Relaxed structures from a DFT study of these cases:
- Mo(C6H6)2 adsorbed on Cu2O(100) with 5.6 bridging OH per nm² (a model of copper's native oxide)
- the reaction O-H* + Mo(C6H6)2 → O-Mo(C6H6)(C6H6·H)* on Cu2O(100) with 5.6 bridging OH per nm² (a model of copper's native oxide)
- the reaction Mo(C6H6)2 → C12H11Mo* + H* (by C-H scission) on Cu2O(100) with 5.6 bridging OH per nm² (a model of copper's native oxide)
- the reaction Mo(C6H6)2 → Mo(C6H6)* + C6H6 on Cu2O(100) with 5.6 bridging OH per nm² (a model of copper's native oxide)

They can include metastable forms and reference structures, such as a clean host or a free molecule. Learned potentials proposed many of the starting structures, and made any amorphous part.

A slab (C12Cu64H28MoO40), relaxed in r2SCAN+rVV10 with the first 56 atoms held:
145
Lattice="11.9648 0 0 0 11.9648 0 0 0 30" pbc="T T F"
H 2.984 0.804 6.008
H 8.967 0.816 6.012
H 5.975 3.802 6.002
H 11.955 3.81 6.005
H 2.991 6.791 6.003
H 8.97 6.787 6
H -0.001 9.783 6.015
H 5.982 9.79 6.003
O 5.976 2.989 6.521
O 11.957 2.994 6.521
O 2.989 5.976 6.522
O 8.971 5.975 6.521
O 5.98 8.975 6.521
O 11.962 8.967 6.53
O 2.984 11.954 6.526
O 8.966 11.963 6.525
Cu 1.565 0.014 7.71
Cu 4.402 0.014 7.711
Cu 7.549 0.019 7.712
Cu 10.384 0.017 7.71
Cu 1.411 3.013 7.706
Cu 4.558 3.011 7.706
Cu 7.394 3.013 7.707
Cu 10.54 3.014 7.707
Cu 1.57 6.001 7.706
Cu 4.406 5.999 7.708
Cu 7.552 5.999 7.706
Cu 10.388 6.001 7.708
Cu 1.416 8.988 7.714
Cu 4.563 8.997 7.706
Cu 7.397 8.995 7.708
Cu 10.542 8.988 7.713
O 5.975 0.001 8.656
O 2.984 2.988 8.651
O 8.967 2.99 8.653
O 5.98 5.982 8.652
O 11.962 5.983 8.652
O 2.992 8.972 8.655
O 8.968 8.971 8.656
O 11.957 11.963 8.655
Cu 2.983 1.487 9.714
Cu 5.978 1.505 9.71
Cu 8.969 1.488 9.714
Cu 11.958 1.503 9.708
Cu 2.985 4.491 9.708
Cu 5.98 4.481 9.716
Cu 8.97 4.493 9.71
Cu 11.96 4.482 9.714
Cu 2.989 7.469 9.715
Cu 5.978 7.486 9.708
Cu 8.969 7.469 9.718
Cu 11.961 7.485 9.71
Cu 2.986 10.476 9.71
Cu 5.977 10.464 9.718
Cu 8.969 10.476 9.71
Cu 11.958 10.46 9.715
O 5.992 2.99 10.792
O 11.924 2.99 10.785
O 2.995 5.978 10.787
O 8.975 5.977 10.794
O 0.002 8.969 10.792
O 5.95 8.97 10.793
O 3.018 11.962 10.789
O 8.976 11.962 10.791
Cu 1.46 2.997 11.843
Cu 4.489 3.011 11.85
Cu 7.472 2.973 11.883
Cu 10.442 2.978 11.873
Cu 1.509 5.984 11.864
Cu 4.483 5.982 11.867
Cu 7.485 5.978 11.87
Cu 10.469 5.973 11.867
Cu 1.483 8.972 11.881
Cu 4.473 8.972 11.893
Cu 7.45 8.969 11.857
Cu 10.469 8.966 11.858
Cu 10.477 11.946 11.854
Cu 1.53 11.959 11.864
Cu 4.516 11.96 11.855
Cu 7.493 11.955 11.875
O 2.97 3.035 12.883
O 0.011 5.981 12.925
O 5.983 5.982 12.929
O 8.961 8.963 12.908
O 0.021 11.938 12.907
O 5.998 11.954 12.94
O 8.962 2.965 12.962
O 2.971 8.975 12.962
Cu 3.117 1.436 13.78
Cu 11.909 1.591 13.79
Cu 2.981 4.61 13.836
Cu 11.937 10.343 13.831
Cu 9.014 1.388 13.908
Cu 5.993 1.571 13.877
Cu 0.007 4.424 13.892
Cu 5.998 4.411 13.877
Cu 8.98 4.553 13.885
Cu 2.995 7.408 13.913
Cu 8.98 7.393 13.862
Cu 6.011 7.548 13.885
Cu 11.939 7.543 13.882
Cu 6.013 10.381 13.89
Cu 3.077 10.538 13.914
Cu 8.991 10.524 13.876
O 3.349 0.046 14.971
O 11.812 2.979 15.012
O 5.971 2.995 15.063
O 2.959 5.982 15.086
O 8.966 5.982 15.06
O 6.001 8.96 15.075
O 11.855 8.959 15.064
O 8.976 11.925 15.082
H 6.788 2.997 15.578
H 3.777 5.958 15.599
H 9.79 5.988 15.563
H 0.678 8.963 15.62
H 6.821 8.96 15.584
H 9.771 11.894 15.63
H 0.369 0.074 15.687
H 0.528 2.865 15.695
H 2.795 0.185 15.757
H 3.188 2.914 15.787
C 0.383 0.132 16.775
H 10.827 1.68 16.871
C 3.068 2.833 16.865
H 4.568 1.286 17.049
H 1.557 4.388 16.973
H 1.925 10.575 16.994
C 11.485 1.036 17.444
C 2.137 3.662 17.534
C 1.266 11.268 17.511
C 3.866 1.915 17.584
Mo 1.667 1.476 18.127
C 11.512 1.114 18.857
C 2.013 3.577 18.942
C 1.289 11.346 18.924
C 3.742 1.832 18.991
H 10.868 1.817 19.373
H 1.297 4.202 19.462
H 1.974 10.726 19.49
C 0.431 0.286 19.595
H 4.348 1.13 19.55
C 2.818 2.667 19.67
H 0.464 0.36 20.675
H 2.713 2.593 20.745

A slab (C12Cu64H28MoO40), relaxed in r2SCAN+rVV10 with the first 56 atoms held:
145
Lattice="11.9648 0 0 0 11.9648 0 0 0 30" pbc="T T F"
H 2.984 0.804 6.008
H 8.967 0.816 6.012
H 5.975 3.802 6.002
H 11.955 3.81 6.005
H 2.991 6.791 6.003
H 8.97 6.787 6
H -0.001 9.783 6.015
H 5.982 9.79 6.003
O 5.976 2.989 6.521
O 11.957 2.994 6.521
O 2.989 5.976 6.522
O 8.971 5.975 6.521
O 5.98 8.975 6.521
O 11.962 8.967 6.53
O 2.984 11.954 6.526
O 8.966 11.963 6.525
Cu 1.565 0.014 7.71
Cu 4.402 0.014 7.711
Cu 7.549 0.019 7.712
Cu 10.384 0.017 7.71
Cu 1.411 3.013 7.706
Cu 4.558 3.011 7.706
Cu 7.394 3.013 7.707
Cu 10.54 3.014 7.707
Cu 1.57 6.001 7.706
Cu 4.406 5.999 7.708
Cu 7.552 5.999 7.706
Cu 10.388 6.001 7.708
Cu 1.416 8.988 7.714
Cu 4.563 8.997 7.706
Cu 7.397 8.995 7.708
Cu 10.542 8.988 7.713
O 5.975 0.001 8.656
O 2.984 2.988 8.651
O 8.967 2.99 8.653
O 5.98 5.982 8.652
O 11.962 5.983 8.652
O 2.992 8.972 8.655
O 8.968 8.971 8.656
O 11.957 11.963 8.655
Cu 2.983 1.487 9.714
Cu 5.978 1.505 9.71
Cu 8.969 1.488 9.714
Cu 11.958 1.503 9.708
Cu 2.985 4.491 9.708
Cu 5.98 4.481 9.716
Cu 8.97 4.493 9.71
Cu 11.96 4.482 9.714
Cu 2.989 7.469 9.715
Cu 5.978 7.486 9.708
Cu 8.969 7.469 9.718
Cu 11.961 7.485 9.71
Cu 2.986 10.476 9.71
Cu 5.977 10.464 9.718
Cu 8.969 10.476 9.71
Cu 11.958 10.46 9.715
O 5.97 2.99 10.793
O 11.938 2.989 10.787
O 3.006 5.977 10.786
O 8.972 5.978 10.794
O 5.997 8.971 10.789
O 11.941 8.97 10.792
O 2.995 11.962 10.789
O 8.968 11.963 10.793
Cu 7.482 0.002 11.876
Cu 1.466 2.985 11.859
Cu 4.474 2.981 11.863
Cu 7.456 2.996 11.876
Cu 10.442 2.991 11.858
Cu 1.513 5.985 11.855
Cu 4.498 5.975 11.862
Cu 7.49 5.973 11.88
Cu 10.47 5.99 11.862
Cu 1.476 8.969 11.854
Cu 4.503 8.975 11.854
Cu 7.479 8.966 11.876
Cu 10.46 8.963 11.88
Cu 1.503 11.942 11.86
Cu 10.46 11.945 11.868
Cu 4.483 11.963 11.871
O 5.981 0.003 12.938
O 2.968 2.974 12.918
O 8.954 3.004 12.939
O 0.015 6 12.913
O 5.989 5.973 12.939
O 2.991 8.981 12.895
O 0.005 11.914 12.921
O 8.967 8.963 12.954
Cu 2.952 1.377 13.835
Cu 11.899 4.39 13.802
Cu 3 4.568 13.834
Cu 3.024 7.42 13.85
Cu 8.969 1.425 13.878
Cu 11.944 1.513 13.874
Cu 5.947 1.575 13.887
Cu 5.948 4.402 13.889
Cu 9.003 4.567 13.906
Cu 8.988 7.393 13.906
Cu 5.996 7.549 13.881
Cu 11.947 7.569 13.872
Cu 5.991 10.393 13.881
Cu 11.954 10.363 13.9
Cu 2.985 10.527 13.876
Cu 8.971 10.546 13.884
O 11.754 2.968 14.97
O 2.992 5.994 15.015
O 8.938 0.006 15.063
O 5.878 2.989 15.081
O 8.955 5.981 15.096
O 5.965 8.971 15.063
O 11.881 8.956 15.095
O 2.894 11.942 15.052
H 3.67 0.009 15.625
H 9.752 0.008 15.582
H 6.676 2.983 15.624
H 3.794 5.975 15.553
H 6.777 8.973 15.585
H 0.404 3.056 15.72
H 9.743 5.999 15.655
H 0.706 8.944 15.65
H 2.967 2.864 15.89
H 0.464 5.671 15.852
H 1.238 1.317 16.828
H 10.668 4.174 16.844
C 0.363 5.576 16.931
C 2.807 2.811 16.965
H 2.025 6.905 17.327
H 4.363 4.251 17.409
C 1.816 1.947 17.496
C 11.333 4.735 17.493
C 3.601 3.602 17.826
C 1.256 6.283 17.77
Mo 1.415 4.071 18.293
C 1.62 1.877 18.896
C 11.24 4.593 18.899
C 3.409 3.528 19.228
C 1.156 6.147 19.176
H 0.86 1.223 19.306
H 10.494 3.936 19.33
C 0.169 5.3 19.74
C 2.419 2.665 19.762
H 1.852 6.67 19.823
H 4.01 4.138 19.891
H 2.261 2.621 20.833
H 0.109 5.182 20.815

A slab (C12Cu64H28MoO40), relaxed in r2SCAN+rVV10 with the first 56 atoms held:
145
Lattice="11.9648 0 0 0 11.9648 0 0 0 30" pbc="T T F"
H 2.984 0.804 6.008
H 8.967 0.816 6.012
H 5.975 3.802 6.002
H 11.955 3.81 6.005
H 2.991 6.791 6.003
H 8.97 6.787 6
H -0.001 9.783 6.015
H 5.982 9.79 6.003
O 5.976 2.989 6.521
O 11.957 2.994 6.521
O 2.989 5.976 6.522
O 8.971 5.975 6.521
O 5.98 8.975 6.521
O 11.962 8.967 6.53
O 2.984 11.954 6.526
O 8.966 11.963 6.525
Cu 1.565 0.014 7.71
Cu 4.402 0.014 7.711
Cu 7.549 0.019 7.712
Cu 10.384 0.017 7.71
Cu 1.411 3.013 7.706
Cu 4.558 3.011 7.706
Cu 7.394 3.013 7.707
Cu 10.54 3.014 7.707
Cu 1.57 6.001 7.706
Cu 4.406 5.999 7.708
Cu 7.552 5.999 7.706
Cu 10.388 6.001 7.708
Cu 1.416 8.988 7.714
Cu 4.563 8.997 7.706
Cu 7.397 8.995 7.708
Cu 10.542 8.988 7.713
O 5.975 0.001 8.656
O 2.984 2.988 8.651
O 8.967 2.99 8.653
O 5.98 5.982 8.652
O 11.962 5.983 8.652
O 2.992 8.972 8.655
O 8.968 8.971 8.656
O 11.957 11.963 8.655
Cu 2.983 1.487 9.714
Cu 5.978 1.505 9.71
Cu 8.969 1.488 9.714
Cu 11.958 1.503 9.708
Cu 2.985 4.491 9.708
Cu 5.98 4.481 9.716
Cu 8.97 4.493 9.71
Cu 11.96 4.482 9.714
Cu 2.989 7.469 9.715
Cu 5.978 7.486 9.708
Cu 8.969 7.469 9.718
Cu 11.961 7.485 9.71
Cu 2.986 10.476 9.71
Cu 5.977 10.464 9.718
Cu 8.969 10.476 9.71
Cu 11.958 10.46 9.715
O 8.981 -0.001 10.792
O 0.072 2.994 10.796
O 5.964 2.991 10.796
O 2.978 5.972 10.761
O 9.033 5.978 10.779
O 5.884 8.969 10.792
O 11.952 8.97 10.796
O 2.971 11.962 10.793
Cu 7.483 3.008 11.84
Cu 7.527 6.008 11.819
Cu 7.394 9.005 11.838
Cu 10.426 9.022 11.829
Cu 4.465 0.017 11.874
Cu 7.48 0.019 11.857
Cu 1.493 0.058 11.894
Cu 10.468 0.079 11.878
Cu 1.567 3.01 11.889
Cu 4.48 3.002 11.894
Cu 10.537 3.024 11.863
Cu 4.459 5.924 11.864
Cu 10.515 5.994 11.864
Cu 1.448 9.04 11.914
Cu 4.394 9.06 11.883
Cu 1.578 5.996 11.97
O 6.021 6.015 12.849
O 5.982 0.025 12.925
O 9.006 3.037 12.882
O 8.908 9.045 12.876
O 11.957 0.147 12.96
O 3.028 3.035 13.005
O 0.017 6.083 12.958
O 2.923 9.072 13.001
Cu 3.17 7.246 13.492
Cu 5.975 4.465 13.825
Cu 8.95 4.606 13.832
Cu 3.078 4.899 13.757
Cu 8.93 7.461 13.809
Cu 5.82 7.555 13.836
Cu 11.691 7.694 13.815
Cu 8.906 10.615 13.838
Cu 3.046 1.439 13.901
Cu 8.933 1.481 13.852
Cu 5.97 1.611 13.853
Cu 0.196 1.695 13.933
Cu 0.165 4.513 13.895
Cu 5.906 10.412 13.866
Cu 11.807 10.538 13.889
Cu 2.972 10.639 13.919
O 8.854 0.065 15.038
O 5.935 3.053 15.023
O 8.846 6.039 14.996
O 5.783 8.975 15.031
O 11.543 9.107 15.015
O 2.992 0.055 15.139
O 0.324 3.122 15.097
H 1.954 7.13 15.139
H 6.751 3.067 15.54
H 1.218 3.207 15.468
H 9.655 0.046 15.576
H 9.618 6.06 15.574
H 6.575 8.938 15.583
H 3.823 11.961 15.626
O 3.134 4.484 15.694
H 0.284 9.017 15.67
H 3.841 3.821 15.767
H 11.886 6.142 16.185
C 1.854 7.145 16.242
H 3.891 7.867 16.52
H 4.624 1.554 16.838
C 0.727 6.5 16.821
C 3.002 7.484 17.012
H 2.153 1.369 17.067
Mo 2.509 5.411 17.398
C 4.075 2.233 17.477
C 2.693 2.133 17.616
H 5.821 3.391 17.975
C 4.755 3.268 18.124
C 0.684 6.336 18.247
C 1.995 3.024 18.433
C 2.94 7.319 18.44
H 0.928 2.899 18.574
H 11.806 5.844 18.718
C 4.085 4.14 18.983
C 1.751 6.838 19.038
H 3.792 7.581 19.055
C 2.69 3.996 19.205
H 4.647 4.862 19.563
H 2.221 4.441 20.071
H 1.735 6.67 20.108

A slab (C12Cu64H28MoO40), relaxed in r2SCAN+rVV10 with the first 56 atoms held:
145
Lattice="11.9648 0 0 0 11.9648 0 0 0 30" pbc="T T F"
H 2.984 0.804 6.008
H 8.967 0.816 6.012
H 5.975 3.802 6.002
H 11.955 3.81 6.005
H 2.991 6.791 6.003
H 8.97 6.787 6
H -0.001 9.783 6.015
H 5.982 9.79 6.003
O 5.976 2.989 6.521
O 11.957 2.994 6.521
O 2.989 5.976 6.522
O 8.971 5.975 6.521
O 5.98 8.975 6.521
O 11.962 8.967 6.53
O 2.984 11.954 6.526
O 8.966 11.963 6.525
Cu 1.565 0.014 7.71
Cu 4.402 0.014 7.711
Cu 7.549 0.019 7.712
Cu 10.384 0.017 7.71
Cu 1.411 3.013 7.706
Cu 4.558 3.011 7.706
Cu 7.394 3.013 7.707
Cu 10.54 3.014 7.707
Cu 1.57 6.001 7.706
Cu 4.406 5.999 7.708
Cu 7.552 5.999 7.706
Cu 10.388 6.001 7.708
Cu 1.416 8.988 7.714
Cu 4.563 8.997 7.706
Cu 7.397 8.995 7.708
Cu 10.542 8.988 7.713
O 5.975 0.001 8.656
O 2.984 2.988 8.651
O 8.967 2.99 8.653
O 5.98 5.982 8.652
O 11.962 5.983 8.652
O 2.992 8.972 8.655
O 8.968 8.971 8.656
O 11.957 11.963 8.655
Cu 2.983 1.487 9.714
Cu 5.978 1.505 9.71
Cu 8.969 1.488 9.714
Cu 11.958 1.503 9.708
Cu 2.985 4.491 9.708
Cu 5.98 4.481 9.716
Cu 8.97 4.493 9.71
Cu 11.96 4.482 9.714
Cu 2.989 7.469 9.715
Cu 5.978 7.486 9.708
Cu 8.969 7.469 9.718
Cu 11.961 7.485 9.71
Cu 2.986 10.476 9.71
Cu 5.977 10.464 9.718
Cu 8.969 10.476 9.71
Cu 11.958 10.46 9.715
O 5.988 2.99 10.79
O 11.958 2.99 10.79
O 2.965 5.976 10.788
O 8.962 5.978 10.794
O 5.998 8.971 10.788
O 11.963 8.97 10.794
O 2.966 11.962 10.791
O 8.988 11.962 10.789
Cu 4.466 0.001 11.852
Cu 7.494 0.007 11.854
Cu 1.486 2.977 11.866
Cu 4.495 2.975 11.859
Cu 7.475 2.992 11.872
Cu 10.473 2.995 11.875
Cu 1.47 5.984 11.859
Cu 4.457 5.975 11.862
Cu 7.466 5.971 11.864
Cu 10.448 5.988 11.876
Cu 1.496 8.982 11.861
Cu 4.504 8.977 11.855
Cu 7.49 8.968 11.862
Cu 10.482 8.967 11.881
Cu 1.485 11.958 11.88
Cu 10.47 11.959 11.876
O 5.981 0.017 12.893
O 2.996 2.95 12.92
O 8.974 2.996 12.939
O 5.96 5.966 12.919
O 11.946 5.999 12.94
O 3.006 8.991 12.913
O 8.981 8.967 12.94
O 11.958 11.958 12.954
Cu 5.943 4.371 13.839
Cu 2.924 7.382 13.804
Cu 5.994 7.561 13.832
Cu 6.019 10.419 13.846
Cu 2.979 1.397 13.896
Cu 8.984 1.421 13.882
Cu 5.972 1.561 13.878
Cu 11.962 1.577 13.884
Cu 11.96 4.42 13.878
Cu 2.968 4.513 13.877
Cu 8.94 4.568 13.887
Cu 8.942 7.396 13.889
Cu 0.03 7.562 13.907
Cu 0.017 10.388 13.905
Cu 8.986 10.544 13.881
Cu 2.972 10.562 13.868
O 2.778 5.964 14.978
O 5.99 8.991 15.007
O 8.956 0 15.065
O 5.881 2.973 15.058
O 11.929 3.001 15.064
O 8.873 5.982 15.08
O 11.948 8.976 15.097
O 2.905 11.953 15.087
H 6.792 8.972 15.545
H 9.769 0 15.585
H 0.778 3.002 15.582
H 6.658 3.002 15.629
H 9.671 5.976 15.623
H 3.692 11.94 15.645
H 3.397 6.053 15.724
H 0.773 8.994 15.655
H 3.455 8.661 15.844
H 5.963 5.858 15.89
H 4.229 4.329 16.851
H 1.701 7.18 16.869
C 3.364 8.579 16.926
C 5.807 5.816 16.967
H 5.033 9.909 17.289
H 7.373 7.251 17.389
C 4.817 4.96 17.511
C 2.374 7.746 17.506
C 4.266 9.296 17.747
C 6.61 6.611 17.816
Mo 4.427 7.088 18.294
C 4.631 4.9 18.913
C 2.294 7.621 18.914
C 6.425 6.549 19.219
C 4.178 9.177 19.156
H 3.875 4.247 19.333
H 1.551 6.971 19.36
C 3.197 8.337 19.739
C 5.439 5.69 19.767
H 4.879 9.709 19.789
H 7.028 7.167 19.874
H 5.295 5.648 20.84
H 3.147 8.231 20.816

A slab (C12Cu64H28MoO40), relaxed in r2SCAN+rVV10 with the first 56 atoms held:
145
Lattice="11.9648 0 0 0 11.9648 0 0 0 30" pbc="T T F"
H 2.984 0.804 6.008
H 8.967 0.816 6.012
H 5.975 3.802 6.002
H 11.955 3.81 6.005
H 2.991 6.791 6.003
H 8.97 6.787 6
H -0.001 9.783 6.015
H 5.982 9.79 6.003
O 5.976 2.989 6.521
O 11.957 2.994 6.521
O 2.989 5.976 6.522
O 8.971 5.975 6.521
O 5.98 8.975 6.521
O 11.962 8.967 6.53
O 2.984 11.954 6.526
O 8.966 11.963 6.525
Cu 1.565 0.014 7.71
Cu 4.402 0.014 7.711
Cu 7.549 0.019 7.712
Cu 10.384 0.017 7.71
Cu 1.411 3.013 7.706
Cu 4.558 3.011 7.706
Cu 7.394 3.013 7.707
Cu 10.54 3.014 7.707
Cu 1.57 6.001 7.706
Cu 4.406 5.999 7.708
Cu 7.552 5.999 7.706
Cu 10.388 6.001 7.708
Cu 1.416 8.988 7.714
Cu 4.563 8.997 7.706
Cu 7.397 8.995 7.708
Cu 10.542 8.988 7.713
O 5.975 0.001 8.656
O 2.984 2.988 8.651
O 8.967 2.99 8.653
O 5.98 5.982 8.652
O 11.962 5.983 8.652
O 2.992 8.972 8.655
O 8.968 8.971 8.656
O 11.957 11.963 8.655
Cu 2.983 1.487 9.714
Cu 5.978 1.505 9.71
Cu 8.969 1.488 9.714
Cu 11.958 1.503 9.708
Cu 2.985 4.491 9.708
Cu 5.98 4.481 9.716
Cu 8.97 4.493 9.71
Cu 11.96 4.482 9.714
Cu 2.989 7.469 9.715
Cu 5.978 7.486 9.708
Cu 8.969 7.469 9.718
Cu 11.961 7.485 9.71
Cu 2.986 10.476 9.71
Cu 5.977 10.464 9.718
Cu 8.969 10.476 9.71
Cu 11.958 10.46 9.715
O 9.003 -0.001 10.795
O 0.015 2.992 10.778
O 5.984 2.99 10.793
O 3.011 5.972 10.796
O 9.011 5.977 10.788
O 0.032 8.975 10.8
O 5.847 8.97 10.785
O 2.951 11.959 10.784
Cu 7.512 2.979 11.822
Cu 10.493 3.002 11.848
Cu 7.505 5.981 11.84
Cu 10.52 6.029 11.845
Cu 7.377 8.988 11.794
Cu 10.435 9.015 11.782
Cu 4.448 11.949 11.845
Cu 7.479 11.953 11.834
Cu 10.498 0.024 11.882
Cu 1.49 3.012 11.866
Cu 4.491 2.966 11.868
Cu 1.543 6.029 11.894
Cu 4.481 5.953 11.908
Cu 1.488 8.875 11.935
Cu 4.392 8.869 11.916
Cu 1.49 11.95 11.893
O 8.9 9.02 12.808
O 2.981 2.963 12.926
O 9.003 2.99 12.91
O 6.022 5.953 12.924
O 0.043 6.133 12.937
O 5.959 11.946 12.882
O 0.022 0.043 12.986
O 2.947 8.713 13.048
Cu 3.006 1.345 13.799
Cu 8.99 1.401 13.843
Cu 6.177 1.535 13.832
Cu 6.233 4.356 13.821
Cu 11.817 4.524 13.802
Cu 8.996 4.597 13.82
Cu 8.873 7.449 13.78
Cu 11.536 7.696 13.806
Cu 3.045 10.376 13.835
Cu 5.996 10.38 13.845
Cu 8.876 10.573 13.807
Cu 11.902 1.645 13.892
Cu 6.052 7.542 13.857
Cu 11.634 10.458 13.9
Cu 3.359 4.419 13.964
Cu 3.344 7.17 14.089
O 2.975 11.858 14.938
O 6.404 2.944 15.012
O 11.739 3.119 14.998
O 8.85 6.034 14.986
O 6.033 8.968 15.042
O 11.142 9.068 15.017
O 8.849 11.962 15.042
H 1.566 8.385 15.119
O 3.791 5.672 15.267
H 7.304 2.914 15.364
H 4.75 5.667 15.404
H 6.86 8.99 15.539
H 3.724 11.882 15.545
H 0.547 3.261 15.567
H 9.631 6.087 15.551
H 9.642 11.906 15.589
H 11.73 9.003 15.782
H 0.368 6.256 15.862
C 1.939 7.791 15.95
H 4.419 2.766 15.96
H 1.999 2.233 16.118
H 3.67 9 16.351
C 1.194 6.64 16.461
C 3.045 8.163 16.651
C 2.465 2.86 16.874
C 3.866 3.046 16.852
Mo 2.844 5.089 17.228
H 5.62 3.944 17.778
C 3.37 7.381 17.816
C 4.553 3.774 17.852
C 1.146 6.428 17.873
C 1.734 3.321 18.018
H 0.666 3.148 18.09
H 4.306 7.575 18.329
H 0.295 5.988 18.38
C 2.303 6.812 18.578
C 3.815 4.208 18.997
C 2.444 3.864 19.115
H 2.372 6.679 19.651
H 4.318 4.724 19.806
H 1.883 4.246 19.962

A slab (C12Cu64H28MoO40), relaxed in r2SCAN+rVV10 with the first 56 atoms held:
145
Lattice="11.9648 0 0 0 11.9648 0 0 0 30" pbc="T T F"
H 2.984 0.804 6.008
H 8.967 0.816 6.012
H 5.975 3.802 6.002
H 11.955 3.81 6.005
H 2.991 6.791 6.003
H 8.97 6.787 6
H -0.001 9.783 6.015
H 5.982 9.79 6.003
O 5.976 2.989 6.521
O 11.957 2.994 6.521
O 2.989 5.976 6.522
O 8.971 5.975 6.521
O 5.98 8.975 6.521
O 11.962 8.967 6.53
O 2.984 11.954 6.526
O 8.966 11.963 6.525
Cu 1.565 0.014 7.71
Cu 4.402 0.014 7.711
Cu 7.549 0.019 7.712
Cu 10.384 0.017 7.71
Cu 1.411 3.013 7.706
Cu 4.558 3.011 7.706
Cu 7.394 3.013 7.707
Cu 10.54 3.014 7.707
Cu 1.57 6.001 7.706
Cu 4.406 5.999 7.708
Cu 7.552 5.999 7.706
Cu 10.388 6.001 7.708
Cu 1.416 8.988 7.714
Cu 4.563 8.997 7.706
Cu 7.397 8.995 7.708
Cu 10.542 8.988 7.713
O 5.975 0.001 8.656
O 2.984 2.988 8.651
O 8.967 2.99 8.653
O 5.98 5.982 8.652
O 11.962 5.983 8.652
O 2.992 8.972 8.655
O 8.968 8.971 8.656
O 11.957 11.963 8.655
Cu 2.983 1.487 9.714
Cu 5.978 1.505 9.71
Cu 8.969 1.488 9.714
Cu 11.958 1.503 9.708
Cu 2.985 4.491 9.708
Cu 5.98 4.481 9.716
Cu 8.97 4.493 9.71
Cu 11.96 4.482 9.714
Cu 2.989 7.469 9.715
Cu 5.978 7.486 9.708
Cu 8.969 7.469 9.718
Cu 11.961 7.485 9.71
Cu 2.986 10.476 9.71
Cu 5.977 10.464 9.718
Cu 8.969 10.476 9.71
Cu 11.958 10.46 9.715
O 0.002 2.991 10.786
O 5.986 2.989 10.793
O 2.948 5.976 10.791
O 8.974 5.977 10.792
O 0.032 8.97 10.79
O 5.995 8.971 10.791
O 2.998 11.962 10.791
O 8.935 11.962 10.787
Cu 10.434 0.004 11.847
Cu 1.535 8.965 11.849
Cu 1.498 0.02 11.852
Cu 1.49 2.988 11.866
Cu 4.494 2.984 11.868
Cu 7.479 2.976 11.868
Cu 10.483 2.988 11.867
Cu 1.472 5.972 11.894
Cu 4.451 5.973 11.852
Cu 7.471 5.97 11.852
Cu 10.45 5.976 11.888
Cu 4.511 8.96 11.872
Cu 7.496 8.956 11.853
Cu 10.51 8.964 11.866
Cu 4.481 11.945 11.881
Cu 7.455 11.949 11.877
O 11.943 0.044 12.888
O 2.991 2.984 12.927
O 8.986 2.975 12.928
O 5.962 5.964 12.901
O 9.003 8.946 12.91
O 3.017 8.958 12.936
O 11.938 5.97 12.969
O 5.971 11.936 12.962
Cu 8.902 7.345 13.821
Cu 0.16 10.412 13.78
Cu 8.92 10.562 13.796
Cu 3.018 1.414 13.877
Cu 8.985 1.418 13.897
Cu 5.988 1.558 13.885
Cu 11.957 1.612 13.85
Cu 0.005 4.405 13.922
Cu 5.983 4.395 13.858
Cu 3.024 4.549 13.884
Cu 8.921 4.539 13.882
Cu 3.028 7.383 13.886
Cu 0.131 7.537 13.906
Cu 6.003 7.527 13.869
Cu 6.028 10.358 13.905
Cu 3.018 10.539 13.876
O 0.433 9.013 14.95
O 8.845 11.944 15.031
O 5.971 2.987 15.06
O 11.939 2.981 15.101
O 3.018 5.962 15.073
O 8.792 5.959 15.053
O 5.999 8.927 15.078
O 3.003 11.962 15.063
H 3.822 0.002 15.574
H 0.796 2.96 15.607
H 6.796 2.996 15.562
H 3.842 5.961 15.577
H 9.555 5.979 15.644
H 6.802 8.893 15.613
H 9.486 9.003 15.641
H 9.558 11.835 15.68
H 11.871 9.144 15.757
H 0.269 11.863 15.827
C 9.493 9.023 16.731
H 11.044 7.503 16.906
H 7.965 10.56 16.873
C 0.163 11.743 16.903
H 1.687 10.213 17.011
H 10.598 1.307 17.091
C 10.377 8.174 17.442
C 8.621 9.896 17.426
C 11.199 0.571 17.617
C 0.984 10.81 17.578
Mo 10.762 10.325 18.132
C 8.64 9.925 18.841
C 10.39 8.201 18.858
C 11.098 0.434 19.022
C 0.88 10.672 18.982
H 11.075 7.565 19.406
H 7.989 10.605 19.378
H 1.502 9.956 19.505
H 10.385 1.033 19.576
C 9.523 9.077 19.556
C 11.922 11.471 19.704
H 9.548 9.111 20.638
H 11.832 11.356 20.777
